Relaxed structures: Y2Hf2Ir3

Films of Y2Hf2Ir3 with (10-11) faces were cut to different thicknesses. Each has the bulk's composition, and bare surfaces. Indices refer to the conventional cell of the ordered crystal (R-3m). The in-plane lattice was held at the bulk's, and all atoms relaxed.

The (10-11) surface of Y2Hf2Ir3 (R-3m), 3.9 Å film, relaxed in r2SCAN:
7
Lattice="8.4441 0.0122 0 -1.2556 4.4181 0 0 0 15.9253" pbc="T T F"
Hf 6.499 4.234 6.491
Y 4.149 1.179 7.01
Ir 1.367 0.388 7.919
Ir 7.185 2.042 7.963
Ir 4.56 3.683 8.006
Y 1.778 2.893 8.915
Hf 6.616 4.267 9.434

The (10-11) surface of Y2Hf2Ir3 (R-3m), 3.9 Å film, relaxed in PBEsol:
7
Lattice="8.35 -0.0001 0 -1.248 4.3915 0 0 0 15.9253" pbc="T T F"
Hf 6.402 4.192 6.491
Y 4.091 1.162 7.01
Ir 1.365 0.388 7.895
Ir 7.102 2.018 7.963
Ir 4.49 3.649 8.03
Y 1.764 2.874 8.916
Hf 6.554 4.236 9.434

The (10-11) surface of Y2Hf2Ir3 (R-3m), 7.8 Å film, relaxed in r2SCAN:
14
Lattice="8.4441 0.0122 0 -1.2556 4.4181 0 0 0 19.8255" pbc="T T F"
Hf 6.273 4.17 6.671
Y 4.41 1.253 7.23
Ir 1.53 0.435 7.305
Ir 7.152 2.033 8.002
Y 1.611 2.845 8.459
Ir 4.726 3.73 8.791
Hf 0.186 0.053 9.539
Hf 5.737 1.63 10.287
Ir -0.059 2.371 11.035
Y 3.056 3.256 11.366
Ir 5.959 4.081 11.823
Ir 4.393 1.248 12.52
Y 1.513 0.43 12.596
Hf 6.839 1.943 13.155

The (10-11) surface of Y2Hf2Ir3 (R-3m), 7.8 Å film, relaxed in PBEsol:
14
Lattice="8.35 -0.0001 0 -1.248 4.3915 0 0 0 19.8255" pbc="T T F"
Hf 6.201 4.135 6.674
Y 4.358 1.238 7.237
Ir 1.524 0.433 7.317
Ir 7.079 2.012 8.013
Y 1.607 2.83 8.477
Ir 4.67 3.7 8.794
Hf 0.193 0.055 9.539
Hf 5.661 1.609 10.286
Ir -0.064 2.355 11.031
Y 2.999 3.225 11.348
Ir 5.877 4.043 11.813
Ir 4.331 1.231 12.508
Y 1.497 0.425 12.589
Hf 6.756 1.92 13.151

The (10-11) surface of Y2Hf2Ir3 (R-3m), 11.7 Å film, relaxed in r2SCAN:
21
Lattice="8.4441 0.0122 0 -1.2556 4.4181 0 0 0 23.7256" pbc="T T F"
Hf 6.25 4.164 6.664
Ir 1.537 0.437 7.232
Y 4.43 1.259 7.323
Ir 7.137 2.028 8.005
Y 1.606 2.844 8.362
Ir 4.749 3.737 8.849
Hf 0.222 0.063 9.474
Hf 5.859 1.665 10.361
Ir 0.039 2.398 10.915
Y 3.077 3.262 11.271
Ir 5.926 4.072 11.863
Y 1.586 0.451 12.455
Ir 4.625 1.314 12.81
Hf 7.249 2.06 13.365
Hf 4.442 3.65 14.252
Ir 7.103 4.406 14.877
Y 3.058 0.869 15.364
Ir 5.971 1.697 15.721
Y 0.234 2.454 16.403
Ir 3.127 3.276 16.494
Hf 5.602 3.98 17.061

The (10-11) surface of Y2Hf2Ir3 (R-3m), 11.7 Å film, relaxed in PBEsol:
21
Lattice="8.35 -0.0001 0 -1.248 4.3915 0 0 0 23.7256" pbc="T T F"
Hf 6.181 4.13 6.678
Ir 1.533 0.436 7.258
Y 4.38 1.245 7.333
Ir 7.065 2.008 8.025
Y 1.608 2.83 8.396
Ir 4.693 3.707 8.864
Hf 0.229 0.065 9.483
Hf 5.784 1.644 10.365
Ir 0.039 2.384 10.923
Y 3.031 3.234 11.278
Ir 5.854 4.037 11.863
Y 1.575 0.448 12.448
Ir 4.567 1.298 12.803
Hf 7.172 2.038 13.361
Hf 4.378 3.617 14.242
Ir 7.015 4.367 14.862
Y 2.998 0.852 15.329
Ir 5.891 1.674 15.7
Y 0.226 2.437 16.392
Ir 3.073 3.246 16.468
Hf 5.527 3.944 17.048
